Relaxed structures: P6/mmm SrAg5(0001) on F-43m BAs(111)B

4 cells of SrAg5(0001) on 12 of BAs(111)B, with [2-1-10] along [1-21]; the film is strained by +2.8% and +2.8% in the plane and −2.2% along its normal. The learned potential PET-MAD placed the film on the substrate, for up to three pairs of terminations. DFT then relaxed up to 6 Å on each side of the interface, with the rest of the substrate held and the rest of the film rigid, and the same atoms of each slab alone.

The interface (60 Ag, 96 As, 96 B and 12 Sr atoms), relaxed in r2SCAN+rVV10:
264
Lattice="0 11.7097 0 -10.1409 -5.8548 0 0 0 48" pbc="T T F"
As -5.043 -2.898 6.506
As -8.424 2.957 6.506
As -1.663 2.957 6.506
B -6.549 -3.782 7.994
B -9.93 2.073 7.994
B -6.967 2.083 8.006
B -3.169 2.073 7.994
B -0.207 2.083 8.006
B -3.587 7.938 8.006
B -5.053 -1.204 8.058
B -8.433 4.651 8.058
B -1.673 4.651 8.058
B -8.432 -0.959 8.289
B -1.672 -0.959 8.289
B -5.052 4.896 8.289
As -10.099 -5.822 8.518
As -8.44 -2.928 8.519
As -6.718 0.033 8.518
As -3.383 0.029 8.518
As -5.059 2.927 8.519
As -6.764 5.884 8.518
As -3.338 5.888 8.518
As -0.003 5.883 8.518
As -1.679 8.782 8.519
As -5.09 -2.916 9.152
As -8.47 2.939 9.152
As -1.709 2.939 9.152
B -10.138 -5.841 10.723
B -8.453 -2.939 10.74
B -6.758 0.014 10.723
B -3.381 0.015 10.722
B -5.073 2.916 10.74
B -6.762 5.87 10.722
B -3.377 5.869 10.723
B -0.001 5.87 10.722
B -1.692 8.77 10.74
B -8.448 2.915 11.071
B -1.687 2.915 11.071
B -5.067 8.77 11.071
As -5.068 0.97 11.441
As -8.448 6.825 11.441
As -1.688 6.825 11.441
As -10.119 -1.923 11.498
As -6.786 -1.936 11.493
As -3.358 -1.923 11.498
As -8.451 0.942 11.502
As -1.691 0.942 11.502
As -6.738 3.932 11.498
As -3.405 3.919 11.493
As -5.071 6.797 11.502
As -0.025 9.773 11.493
B -8.451 -4.879 13.556
B -6.761 -1.952 13.556
B -3.38 -1.952 13.556
B -8.451 0.976 13.556
B -5.07 0.976 13.556
B -1.69 0.976 13.556
B -6.761 3.903 13.556
B -3.38 3.903 13.556
B 0 3.903 13.556
B -5.07 6.831 13.556
B -1.69 6.831 13.556
B 0 9.758 13.556
As -6.761 -3.903 14.246
As -8.451 -0.976 14.246
As -5.07 -0.976 14.246
As -1.69 -0.976 14.246
As -6.761 1.952 14.246
As -3.38 1.952 14.246
As 0 1.952 14.246
As -8.451 4.879 14.246
As -5.07 4.879 14.246
As -1.69 4.879 14.246
As -3.38 7.807 14.246
As 0 7.807 14.246
B -6.761 -3.903 16.316
B -8.451 -0.976 16.316
B -5.07 -0.976 16.316
B -1.69 -0.976 16.316
B -6.761 1.952 16.316
B -3.38 1.952 16.316
B 0 1.952 16.316
B -8.451 4.879 16.316
B -5.07 4.879 16.316
B -1.69 4.879 16.316
B -3.38 7.807 16.316
B 0 7.806 16.316
As -8.451 -2.927 17.006
As -5.07 -2.927 17.006
As -6.761 0 17.006
As -3.38 0 17.006
As 0 0 17.006
As -8.451 2.927 17.006
As -5.07 2.927 17.006
As -1.69 2.927 17.006
As -6.761 5.855 17.006
As -3.38 5.855 17.006
As 0 5.855 17.006
As -1.69 8.782 17.006
B -8.451 -2.927 19.076
B -5.07 -2.927 19.076
B -6.761 0 19.076
B -3.38 0 19.076
B 0 0 19.076
B -8.451 2.927 19.076
B -5.07 2.927 19.076
B -1.69 2.927 19.076
B -6.761 5.855 19.076
B -3.38 5.855 19.076
B 0 5.855 19.076
B -1.69 8.782 19.076
As -8.451 -4.879 19.766
As -6.761 -1.952 19.766
As -3.38 -1.952 19.766
As -8.451 0.976 19.766
As -5.07 0.976 19.766
As -1.69 0.976 19.766
As -6.761 3.903 19.766
As -3.38 3.903 19.766
As 0 3.903 19.766
As -5.07 6.831 19.766
As -1.69 6.831 19.766
As 0 9.758 19.766
B -8.451 -4.879 21.836
B -6.761 -1.952 21.836
B -3.38 -1.952 21.836
B -8.451 0.976 21.836
B -5.07 0.976 21.836
B -1.69 0.976 21.836
B -6.761 3.903 21.836
B -3.38 3.903 21.836
B 0 3.903 21.836
B -5.07 6.831 21.836
B -1.69 6.831 21.836
B 0 9.758 21.836
As -6.761 -3.903 22.526
As -8.451 -0.976 22.526
As -5.07 -0.976 22.526
As -1.69 -0.976 22.526
As -6.761 1.952 22.526
As -3.38 1.952 22.526
As 0 1.952 22.526
As -8.451 4.879 22.526
As -5.07 4.879 22.526
As -1.69 4.879 22.526
As -3.38 7.807 22.526
As 0 7.806 22.526
B -6.763 -3.903 24.487
B -3.381 1.947 24.487
B -10.138 1.952 24.487
B -10.14 -3.905 24.644
B -8.45 -0.978 24.644
B -5.07 -0.976 24.644
B -1.69 -0.977 24.644
B -6.762 1.95 24.644
B -8.452 4.877 24.644
B -5.064 4.881 24.639
B -1.695 4.879 24.639
B -3.38 7.798 24.639
As -8.404 -2.956 25.311
As -6.761 -0.002 25.31
As -3.379 0.052 25.31
As -8.497 2.899 25.311
As -5.023 2.905 25.282
As -1.738 2.903 25.283
As -6.754 5.905 25.282
As -3.378 5.852 25.329
As -0.005 5.905 25.283
As -5.113 8.75 25.284
As -1.647 8.75 25.283
As 0 11.708 25.311
B -7.674 -3.379 27.23
B -3.381 0.893 27.23
B -9.225 2.478 27.231
B -4.322 2.505 27.186
B -2.44 2.505 27.187
B -6.748 6.709 27.185
B -0.01 6.712 27.186
B -5.806 8.341 27.187
B -0.953 8.341 27.187
B -6.761 -0.003 27.348
B 0 11.707 27.348
B -3.377 5.85 27.388
As -6.683 -1.865 28.282
As -8.413 0.86 28.285
As -5.185 0.994 28.282
As -1.574 0.996 28.286
As -3.383 3.975 28.295
As -8.488 6.713 28.282
As -5.005 6.789 28.295
As -1.755 6.79 28.296
As -0.075 9.844 28.282
Ag -5.145 3.058 30.307
Ag -1.633 3.069 30.308
Ag -6.684 5.736 30.316
Ag -0.103 5.718 30.309
Ag -4.94 8.757 30.318
Ag -1.849 8.763 30.309
Ag -6.766 -0.015 30.502
Ag -0.006 11.691 30.502
Sr -8.463 -2.934 30.648
Sr -3.387 -0.008 30.666
Sr -8.457 2.918 30.67
Sr -3.396 5.853 30.922
Ag -8.494 -0.008 32.639
Ag -5.9 1.481 32.635
Ag -0.871 1.483 32.636
Ag -3.392 2.877 32.643
Ag -5.946 4.371 32.617
Ag -0.842 4.375 32.614
Ag -5.97 7.336 32.632
Ag -0.819 7.332 32.645
Ag -3.39 8.798 32.618
Ag -0.866 10.201 32.639
Ag -5.91 -1.499 32.652
Ag -8.431 5.847 32.65
Ag -6.773 0.007 34.853
Ag -0.025 -0.014 34.853
Ag -5.124 2.941 34.867
Ag -1.657 2.961 34.863
Ag -6.749 5.818 34.866
Ag -0.027 5.787 34.864
Ag -5.046 8.766 34.867
Ag -1.743 8.797 34.869
Sr -8.422 -2.959 34.979
Sr -3.401 0.03 34.983
Sr -8.501 2.908 34.984
Sr -3.39 5.844 35.068
Ag -5.929 -1.471 37.105
Ag -8.464 -0.008 37.105
Ag -5.929 1.456 37.105
Ag -0.858 1.456 37.105
Ag -3.394 2.92 37.105
Ag -5.929 4.384 37.105
Ag -0.858 4.384 37.105
Ag -8.464 5.847 37.105
Ag -5.929 7.311 37.105
Ag -0.858 7.311 37.105
Ag -3.394 8.775 37.105
Ag -0.858 10.238 37.105
Ag -5.082 -2.928 39.315
Ag -6.772 -0.005 39.316
Ag -0.012 -0.001 39.315
Ag -5.082 2.926 39.315
Ag -1.701 2.923 39.316
Ag -6.772 5.85 39.316
Ag -0.012 5.854 39.315
Ag -1.701 8.778 39.316
Sr -8.462 -2.933 39.451
Sr -3.392 -0.006 39.451
Sr -8.462 2.921 39.451
Sr -3.392 5.849 39.451
Ag -5.934 -1.468 41.511
Ag -8.468 -0.001 41.512
Ag -5.932 1.461 41.51
Ag -0.864 1.459 41.511
Ag -3.397 2.926 41.512
Ag -5.934 4.386 41.511
Ag -0.862 4.389 41.51
Ag -8.468 5.853 41.512
Ag -5.932 7.316 41.51
Ag -0.864 7.314 41.511
Ag -3.397 8.781 41.512
Ag -0.862 10.243 41.51

The strained slab of P6/mmm SrAg5(0001) alone (60 Ag and 12 Sr atoms), relaxed in r2SCAN+rVV10:
72
Lattice="0 11.7097 0 -10.1409 -5.8548 0 0 0 25.6" pbc="T T F"
Ag -5.155 -2.915 7.241
Ag -6.571 0.023 7.242
Ag -5.019 2.731 7.242
Ag -1.747 2.976 7.241
Ag -10.001 5.859 7.239
Ag -0.194 5.897 7.24
Ag -6.909 5.967 7.24
Ag -1.637 8.633 7.239
Sr -8.498 -2.835 7.485
Sr -3.269 -0.077 7.485
Sr -8.419 2.89 7.485
Sr -3.502 5.827 7.486
Ag -8.456 -0.004 9.417
Ag -5.93 4.372 9.419
Ag -0.843 10.227 9.435
Ag -5.923 -1.477 9.516
Ag -5.939 1.459 9.533
Ag -0.846 1.452 9.46
Ag -3.388 2.915 9.511
Ag -0.846 4.375 9.489
Ag -5.918 7.302 9.484
Ag -3.386 8.764 9.459
Ag -8.455 5.834 9.554
Ag -0.843 7.306 9.555
Ag -10.106 -0.067 11.71
Ag -6.804 -0.007 11.712
Ag -5.099 2.939 11.712
Ag -1.669 2.92 11.71
Ag -6.701 5.833 11.709
Ag -5.068 8.736 11.71
Ag -1.703 8.837 11.706
Ag -0.07 11.665 11.707
Sr -8.443 -2.983 11.797
Sr -3.425 0.006 11.797
Sr -8.469 2.921 11.796
Sr -3.344 5.847 11.797
Ag -5.919 -1.482 13.95
Ag -8.454 -0.018 13.95
Ag -5.919 1.446 13.95
Ag -0.849 1.446 13.95
Ag -3.384 2.909 13.95
Ag -5.919 4.373 13.95
Ag -0.849 4.373 13.95
Ag -8.454 5.837 13.95
Ag -5.919 7.301 13.95
Ag -0.849 7.301 13.95
Ag -3.384 8.764 13.95
Ag -0.849 10.228 13.95
Ag -6.762 -0.015 16.161
Ag -5.072 2.916 16.16
Ag -1.692 2.912 16.161
Ag -6.762 5.84 16.161
Ag -0.002 5.844 16.16
Ag -5.072 8.771 16.16
Ag -1.692 8.767 16.161
Ag -0.002 11.698 16.16
Sr -8.453 -2.944 16.296
Sr -3.382 -0.016 16.296
Sr -8.453 2.911 16.296
Sr -3.382 5.838 16.296
Ag -5.925 -1.479 18.357
Ag -8.458 -0.012 18.357
Ag -0.854 1.449 18.357
Ag -5.922 1.451 18.355
Ag -3.387 2.916 18.357
Ag -5.925 4.376 18.357
Ag -0.852 4.378 18.355
Ag -8.458 5.843 18.357
Ag -5.922 7.306 18.355
Ag -0.854 7.304 18.357
Ag -3.387 8.771 18.357
Ag -0.852 10.233 18.355

The interface (60 Ag, 96 As, 96 B and 12 Sr atoms), relaxed in r2SCAN+rVV10:
264
Lattice="0 11.7097 0 -10.1409 -5.8548 0 0 0 48" pbc="T T F"
B -8.447 -4.798 7.446
B -10.07 -1.989 7.445
B -6.825 -1.984 7.447
B -5.067 1.057 7.446
B -6.69 3.866 7.445
B -3.445 3.871 7.447
B -1.687 6.912 7.446
B -3.31 9.72 7.445
B -0.064 9.726 7.447
As -5.067 -0.972 7.648
As -8.448 -0.839 7.587
As -1.688 -0.839 7.587
As -10.026 1.893 7.586
As -6.873 1.886 7.588
As -3.265 1.893 7.586
As -0.113 1.885 7.588
As -8.447 4.883 7.648
As -1.687 4.883 7.648
As -5.068 5.016 7.587
As -6.646 7.748 7.586
As -3.493 7.74 7.588
B -8.447 -0.965 9.735
B -1.687 -0.965 9.735
B -10.131 1.949 9.737
B -6.765 1.949 9.736
B -3.371 1.949 9.737
B -0.004 1.949 9.736
B -5.067 4.89 9.735
B -6.751 7.804 9.737
B -3.385 7.804 9.736
B -5.067 -0.973 9.793
B -8.447 4.881 9.793
B -1.687 4.881 9.793
As -8.448 -2.924 10.428
As -10.134 0.005 10.442
As -6.761 0.005 10.442
As -3.373 0.005 10.442
As -0.001 0.005 10.442
As -8.448 2.926 10.442
As -5.068 2.931 10.428
As -1.688 2.926 10.442
As -6.753 5.86 10.442
As -3.381 5.86 10.442
As -5.068 8.781 10.442
As -1.687 8.786 10.428
B -8.451 -2.927 12.499
B -5.07 -2.927 12.499
B -6.761 0 12.499
B -3.38 0 12.499
B 0 0 12.499
B -8.451 2.927 12.499
B -5.07 2.927 12.499
B -1.69 2.927 12.499
B -6.761 5.855 12.499
B -3.38 5.855 12.499
B 0 5.855 12.499
B -1.69 8.782 12.499
As -8.451 -4.879 13.189
As -6.761 -1.952 13.189
As -3.38 -1.952 13.189
As -8.451 0.976 13.189
As -5.07 0.976 13.189
As -1.69 0.976 13.189
As -6.761 3.903 13.189
As -3.38 3.903 13.189
As 0 3.903 13.189
As -5.07 6.831 13.189
As -1.69 6.831 13.189
As 0 9.758 13.189
B -8.451 -4.879 15.259
B -6.761 -1.952 15.259
B -3.38 -1.952 15.259
B -8.451 0.976 15.259
B -5.07 0.976 15.259
B -1.69 0.976 15.259
B -6.761 3.903 15.259
B -3.38 3.903 15.259
B 0 3.903 15.259
B -5.07 6.831 15.259
B -1.69 6.831 15.259
B 0 9.758 15.259
As -6.761 -3.903 15.949
As -8.451 -0.976 15.949
As -5.07 -0.976 15.949
As -1.69 -0.976 15.949
As -6.761 1.952 15.949
As -3.38 1.952 15.949
As 0 1.952 15.949
As -8.451 4.879 15.949
As -5.07 4.879 15.949
As -1.69 4.879 15.949
As -3.38 7.807 15.949
As 0 7.807 15.949
B -6.761 -3.903 18.019
B -8.451 -0.976 18.019
B -5.07 -0.976 18.019
B -1.69 -0.976 18.019
B -6.761 1.952 18.019
B -3.38 1.952 18.019
B 0 1.952 18.019
B -8.451 4.879 18.019
B -5.07 4.879 18.019
B -1.69 4.879 18.019
B -3.38 7.807 18.019
B 0 7.806 18.019
As -8.451 -2.927 18.709
As -5.07 -2.927 18.709
As -6.761 0 18.709
As -3.38 0 18.709
As 0 0 18.709
As -8.451 2.927 18.709
As -5.07 2.927 18.709
As -1.69 2.927 18.709
As -6.761 5.855 18.709
As -3.38 5.855 18.709
As 0 5.855 18.709
As -1.69 8.782 18.709
B -8.451 -2.927 20.779
B -5.07 -2.927 20.779
B -6.761 0 20.779
B -3.38 0 20.779
B 0 0 20.779
B -8.451 2.927 20.779
B -5.07 2.927 20.779
B -1.69 2.927 20.779
B -6.761 5.855 20.779
B -3.38 5.855 20.779
B 0 5.855 20.779
B -1.69 8.782 20.779
As -8.451 -4.879 21.469
As -6.761 -1.952 21.469
As -3.38 -1.952 21.469
As -8.451 0.976 21.469
As -5.07 0.976 21.469
As -1.69 0.976 21.469
As -6.761 3.903 21.469
As -3.38 3.903 21.469
As 0 3.903 21.469
As -5.07 6.831 21.469
As -1.69 6.831 21.469
As 0 9.758 21.469
B -8.456 -4.857 23.535
B -6.758 -1.921 23.528
B -3.388 -1.923 23.529
B -8.455 0.994 23.545
B -5.073 1 23.537
B -1.692 0.995 23.54
B -0.006 3.919 23.541
B -5.072 6.848 23.524
B -1.691 6.853 23.538
B -0.001 9.775 23.54
B -6.761 3.924 23.552
B -3.385 3.925 23.551
As -6.753 -3.871 24.18
As -8.457 -0.961 24.223
As -1.691 -0.958 24.216
As -5.073 -0.94 24.239
As -6.763 1.973 24.234
As -3.383 1.974 24.232
As -0.006 1.971 24.246
As -8.454 4.904 24.225
As -1.695 4.904 24.228
As -3.393 7.837 24.189
As -5.073 4.913 24.276
As -0.001 7.827 24.252
B -6.749 -3.835 26.207
B -3.4 7.874 26.224
B -8.443 -0.952 26.288
B -5.074 -0.919 26.319
B -1.708 -0.946 26.274
B -6.787 1.976 26.297
B -3.364 1.977 26.294
B -0.006 1.987 26.337
B -8.469 4.916 26.287
B -1.684 4.911 26.292
B -0.008 7.847 26.349
B -5.074 4.941 26.412
As -8.416 -2.913 26.987
As -5.078 -2.865 26.997
As -10.127 0.021 27.021
As -6.802 0.036 27.039
As -3.347 0.039 27.035
As -0.029 0.02 27.015
As -5.075 2.929 27.045
As -8.436 2.986 27.044
As -1.714 2.981 27.046
As -6.822 5.977 26.996
As -3.329 5.97 27.012
As -1.741 8.819 26.993
B -2.717 6.729 28.918
B -7.437 6.814 28.867
B -5.057 2.835 29.104
Ag -6.472 -2.969 29.421
Ag -8.341 -0.222 29.362
Ag -1.769 -0.244 29.35
Ag -7.247 2.934 29.435
Ag -2.882 2.959 29.445
Ag -8.959 5.335 29.416
Ag -1.138 5.323 29.424
Ag -3.565 8.753 29.395
Sr -9.856 -3.404 29.676
Sr -5.061 0.014 29.679
Sr -0.273 8.303 29.672
Sr -5.103 5.601 29.758
Ag -5.059 2.834 31.412
Ag -7.487 7.092 31.497
Ag -2.646 7.068 31.48
Ag -7.489 -1.542 31.671
Ag -7.647 1.356 31.713
Ag -2.451 1.359 31.712
Ag -2.602 10.164 31.67
Ag -9.999 -0.237 31.793
Ag -7.743 4.249 31.79
Ag -2.356 4.244 31.798
Ag -5.041 8.745 31.819
Ag -0.1 11.473 31.789
Ag -6.898 -3.12 33.873
Ag -6.592 2.788 33.858
Ag -3.522 2.812 33.856
Ag -8.42 5.918 33.887
Ag -1.692 5.898 33.889
Ag -3.204 8.613 33.877
Sr -5.056 -0.196 34.006
Ag -8.364 -0.113 33.958
Ag -1.742 -0.148 33.955
Sr -10.008 2.852 34.003
Sr -0.104 2.859 34.013
Sr -5.055 5.777 34.032
Ag -7.594 -1.562 36.145
Ag -10.129 -0.098 36.145
Ag -7.594 1.366 36.145
Ag -2.524 1.365 36.145
Ag -5.059 2.829 36.145
Ag -7.594 4.293 36.145
Ag -2.524 4.293 36.145
Ag -10.129 5.757 36.145
Ag -7.594 7.22 36.145
Ag -2.524 7.22 36.145
Ag -5.059 8.684 36.145
Ag -2.524 10.148 36.145
Ag -6.747 -3.019 38.356
Ag -8.437 -0.095 38.356
Ag -1.677 -0.091 38.356
Ag -6.747 2.836 38.356
Ag -3.367 2.832 38.356
Ag -8.437 5.76 38.356
Ag -1.677 5.763 38.356
Ag -3.367 8.687 38.356
Sr -10.128 -3.024 38.491
Sr -5.057 -0.097 38.491
Sr -10.128 2.831 38.491
Sr -5.057 5.758 38.491
Ag -7.6 -1.559 40.552
Ag -10.133 -0.092 40.553
Ag -7.597 1.371 40.551
Ag -2.529 1.369 40.552
Ag -5.062 2.835 40.553
Ag -7.6 4.296 40.552
Ag -2.527 4.298 40.551
Ag -10.133 5.763 40.553
Ag -7.597 7.226 40.551
Ag -2.529 7.223 40.552
Ag -5.062 8.69 40.553
Ag -2.527 10.153 40.551

The interface (60 Ag, 96 As, 96 B and 12 Sr atoms), relaxed in r2SCAN+rVV10:
264
Lattice="0 11.7097 0 -10.1409 -5.8548 0 0 0 48" pbc="T T F"
B -8.447 -4.798 7.446
B -10.07 -1.989 7.445
B -6.825 -1.984 7.447
B -5.067 1.057 7.446
B -6.69 3.866 7.445
B -3.445 3.871 7.447
B -1.687 6.912 7.446
B -3.31 9.72 7.445
B -0.064 9.726 7.447
As -5.067 -0.972 7.648
As -8.448 -0.839 7.587
As -1.688 -0.839 7.587
As -10.026 1.893 7.586
As -6.873 1.886 7.588
As -3.265 1.893 7.586
As -0.113 1.885 7.588
As -8.447 4.883 7.648
As -1.687 4.883 7.648
As -5.068 5.016 7.587
As -6.646 7.748 7.586
As -3.493 7.74 7.588
B -8.447 -0.965 9.735
B -1.687 -0.965 9.735
B -10.131 1.949 9.737
B -6.765 1.949 9.736
B -3.371 1.949 9.737
B -0.004 1.949 9.736
B -5.067 4.89 9.735
B -6.751 7.804 9.737
B -3.385 7.804 9.736
B -5.067 -0.973 9.793
B -8.447 4.881 9.793
B -1.687 4.881 9.793
As -8.448 -2.924 10.428
As -10.134 0.005 10.442
As -6.761 0.005 10.442
As -3.373 0.005 10.442
As -0.001 0.005 10.442
As -8.448 2.926 10.442
As -5.068 2.931 10.428
As -1.688 2.926 10.442
As -6.753 5.86 10.442
As -3.381 5.86 10.442
As -5.068 8.781 10.442
As -1.687 8.786 10.428
B -8.451 -2.927 12.499
B -5.07 -2.927 12.499
B -6.761 0 12.499
B -3.38 0 12.499
B 0 0 12.499
B -8.451 2.927 12.499
B -5.07 2.927 12.499
B -1.69 2.927 12.499
B -6.761 5.855 12.499
B -3.38 5.855 12.499
B 0 5.855 12.499
B -1.69 8.782 12.499
As -8.451 -4.879 13.189
As -6.761 -1.952 13.189
As -3.38 -1.952 13.189
As -8.451 0.976 13.189
As -5.07 0.976 13.189
As -1.69 0.976 13.189
As -6.761 3.903 13.189
As -3.38 3.903 13.189
As 0 3.903 13.189
As -5.07 6.831 13.189
As -1.69 6.831 13.189
As 0 9.758 13.189
B -8.451 -4.879 15.259
B -6.761 -1.952 15.259
B -3.38 -1.952 15.259
B -8.451 0.976 15.259
B -5.07 0.976 15.259
B -1.69 0.976 15.259
B -6.761 3.903 15.259
B -3.38 3.903 15.259
B 0 3.903 15.259
B -5.07 6.831 15.259
B -1.69 6.831 15.259
B 0 9.758 15.259
As -6.761 -3.903 15.949
As -8.451 -0.976 15.949
As -5.07 -0.976 15.949
As -1.69 -0.976 15.949
As -6.761 1.952 15.949
As -3.38 1.952 15.949
As 0 1.952 15.949
As -8.451 4.879 15.949
As -5.07 4.879 15.949
As -1.69 4.879 15.949
As -3.38 7.807 15.949
As 0 7.807 15.949
B -6.761 -3.903 18.019
B -8.451 -0.976 18.019
B -5.07 -0.976 18.019
B -1.69 -0.976 18.019
B -6.761 1.952 18.019
B -3.38 1.952 18.019
B 0 1.952 18.019
B -8.451 4.879 18.019
B -5.07 4.879 18.019
B -1.69 4.879 18.019
B -3.38 7.807 18.019
B 0 7.806 18.019
As -8.451 -2.927 18.709
As -5.07 -2.927 18.709
As -6.761 0 18.709
As -3.38 0 18.709
As 0 0 18.709
As -8.451 2.927 18.709
As -5.07 2.927 18.709
As -1.69 2.927 18.709
As -6.761 5.855 18.709
As -3.38 5.855 18.709
As 0 5.855 18.709
As -1.69 8.782 18.709
B -8.451 -2.927 20.779
B -5.07 -2.927 20.779
B -6.761 0 20.779
B -3.38 0 20.779
B 0 0 20.779
B -8.451 2.927 20.779
B -5.07 2.927 20.779
B -1.69 2.927 20.779
B -6.761 5.855 20.779
B -3.38 5.855 20.779
B 0 5.855 20.779
B -1.69 8.782 20.779
As -8.451 -4.879 21.469
As -6.761 -1.952 21.469
As -3.38 -1.952 21.469
As -8.451 0.976 21.469
As -5.07 0.976 21.469
As -1.69 0.976 21.469
As -6.761 3.903 21.469
As -3.38 3.903 21.469
As 0 3.903 21.469
As -5.07 6.831 21.469
As -1.69 6.831 21.469
As 0 9.758 21.469
B -8.455 -4.872 23.528
B -6.757 -1.941 23.534
B -3.386 -1.947 23.539
B -8.449 0.976 23.538
B -5.072 0.979 23.539
B -1.694 0.969 23.541
B -6.766 3.906 23.534
B -3.38 3.898 23.54
B -0.007 3.911 23.545
B -5.065 6.829 23.531
B -1.689 6.838 23.542
B -0.007 9.766 23.53
As -6.755 -3.898 24.189
As -8.452 -0.975 24.236
As -5.071 -0.967 24.238
As -3.378 1.945 24.236
As -10.13 1.964 24.218
As -6.765 1.956 24.229
As -0.008 1.956 24.221
As -8.459 4.887 24.207
As -5.071 4.874 24.218
As -1.702 4.891 24.241
As -3.381 7.812 24.228
As -1.697 10.726 24.244
B -6.736 7.808 26.229
B -8.454 -0.97 26.321
B -5.057 -0.953 26.315
B -1.714 -0.965 26.325
B -3.357 1.919 26.304
B -0.015 1.946 26.285
B -10.118 1.963 26.28
B -6.777 1.955 26.302
B -8.466 4.894 26.268
B -5.08 4.879 26.288
B -1.705 4.894 26.333
B -3.4 7.809 26.305
As -6.778 5.867 26.931
As -8.433 -2.96 26.952
As -5.085 -2.907 26.98
As -6.758 0.011 27.011
As -0.017 -0.003 26.991
As -5.055 2.904 26.987
As -1.683 2.944 27.008
As -8.447 2.973 27.023
As -3.41 5.863 27.018
As -0.009 5.879 26.983
As -1.677 8.766 27.005
As -3.381 -0.004 27.113
B -8.248 -3.198 28.998
B -4.968 2.839 29.104
B -1.424 8.422 29.076
Ag -4.706 5.115 29.325
Ag -10.085 -5.026 29.447
Ag -5.918 0.833 29.407
Ag -2.746 2.684 29.413
Ag -7.087 3.619 29.369
Ag -9.806 3.829 29.386
Ag -7.305 6.427 29.415
Ag -0.306 6.482 29.449
Ag -3.382 7.486 29.371
Ag -5.878 -2.793 29.453
Ag -7.96 -0.919 29.532
Ag -0.188 3.584 29.576
Sr -2.9 -0.724 30.238
Ag -4.656 2.29 31.388
Ag -1.32 8.236 31.381
Ag -6.029 -0.851 31.612
Ag -1.242 2.013 31.65
Ag -6.324 5.129 31.635
Ag -9.685 -0.685 31.726
Ag -9.501 5.214 31.68
Ag -4.588 8.153 31.711
Sr -2.828 5.179 31.825
Sr -8.05 -3.501 31.919
Sr -8.065 2.113 31.859
Ag -5.447 0.808 33.78
Ag -2.948 2.242 33.792
Ag -5.415 3.658 33.821
Ag -0.396 6.671 33.816
Ag -2.856 8.089 33.836
Ag -0.384 9.541 33.792
Ag -5.443 -2.183 33.925
Ag -7.933 -0.683 33.867
Ag -0.348 0.742 33.899
Ag -0.405 3.67 33.871
Ag -7.938 5.114 33.906
Ag -5.389 6.577 33.854
Sr -7.961 -3.636 36.076
Ag -9.651 -0.708 36.076
Ag -6.271 -0.708 36.076
Sr -2.89 -0.709 36.076
Sr -7.961 2.219 36.076
Ag -4.581 2.219 36.076
Ag -1.2 2.219 36.076
Ag -9.651 5.146 36.076
Ag -6.271 5.146 36.076
Sr -2.89 5.146 36.076
Ag -4.581 8.074 36.076
Ag -1.2 8.074 36.076
Ag -5.43 -2.174 38.314
Ag -7.963 -0.706 38.314
Ag -5.431 0.756 38.317
Ag -0.36 0.753 38.314
Ag -2.892 2.221 38.314
Ag -5.43 3.681 38.314
Ag -0.36 3.684 38.317
Ag -7.963 5.149 38.314
Ag -5.431 6.611 38.317
Ag -0.36 6.608 38.314
Ag -2.892 8.076 38.314
Ag -0.36 9.539 38.317
Sr -7.96 -3.632 40.325
Sr -2.89 -0.705 40.325
Sr -7.96 2.223 40.325
Sr -2.89 5.15 40.325
Ag -9.651 -0.698 40.56
Ag -6.277 -0.709 40.562
Ag -4.58 2.23 40.56
Ag -1.207 2.218 40.562
Ag -6.277 5.146 40.562
Ag -9.651 5.157 40.56
Ag -4.58 8.085 40.56
Ag -1.207 8.073 40.562

The strained slab of P6/mmm SrAg5(0001) alone (60 Ag and 12 Sr atoms), relaxed in r2SCAN+rVV10:
72
Lattice="0 11.7097 0 -10.1409 -5.8548 0 0 0 25.6" pbc="T T F"
Ag -5.421 -2.156 7.249
Ag -7.956 -0.692 7.249
Ag -5.421 0.772 7.23
Ag -0.35 0.771 7.249
Ag -2.885 2.235 7.249
Ag -5.421 3.699 7.249
Ag -0.351 3.699 7.23
Ag -7.956 5.163 7.249
Ag -5.421 6.627 7.23
Ag -0.35 6.626 7.249
Ag -2.885 8.09 7.249
Ag -0.351 9.554 7.23
Sr -7.955 -3.62 9.282
Sr -2.885 -0.693 9.282
Sr -7.955 2.235 9.282
Sr -2.885 5.162 9.282
Ag -9.664 -0.725 9.432
Ag -6.247 -0.661 9.432
Ag -4.594 2.203 9.432
Ag -1.176 2.266 9.432
Ag -9.664 5.13 9.432
Ag -6.247 5.194 9.432
Ag -4.594 8.058 9.432
Ag -1.176 8.121 9.432
Ag -5.419 -2.157 11.634
Ag -7.954 -0.693 11.634
Ag -5.418 0.77 11.65
Ag -0.349 0.77 11.634
Ag -2.884 2.234 11.634
Ag -5.419 3.698 11.634
Ag -0.348 3.698 11.65
Ag -7.954 5.162 11.634
Ag -5.418 6.625 11.65
Ag -0.349 6.625 11.634
Ag -2.884 8.089 11.634
Ag -0.348 9.553 11.65
Sr -7.953 -3.622 13.87
Ag -9.643 -0.694 13.87
Ag -6.263 -0.694 13.87
Sr -2.882 -0.694 13.87
Sr -7.953 2.233 13.87
Ag -4.572 2.233 13.87
Ag -1.192 2.233 13.87
Ag -9.643 5.161 13.87
Ag -6.263 5.161 13.87
Sr -2.882 5.161 13.87
Ag -4.572 8.088 13.87
Ag -1.192 8.088 13.87
Ag -5.422 -2.16 16.109
Ag -7.954 -0.692 16.109
Ag -5.423 0.77 16.112
Ag -0.351 0.767 16.109
Ag -2.884 2.235 16.109
Ag -5.422 3.695 16.109
Ag -0.352 3.698 16.112
Ag -7.954 5.163 16.109
Ag -5.423 6.625 16.112
Ag -0.351 6.622 16.109
Ag -2.884 8.09 16.109
Ag -0.352 9.553 16.112
Sr -7.952 -3.618 18.12
Sr -2.882 -0.69 18.12
Sr -7.952 2.237 18.12
Sr -2.882 5.164 18.12
Ag -9.643 -0.683 18.354
Ag -6.269 -0.695 18.357
Ag -4.572 2.244 18.354
Ag -1.198 2.232 18.357
Ag -9.643 5.171 18.354
Ag -6.269 5.16 18.357
Ag -4.572 8.099 18.354
Ag -1.198 8.087 18.357
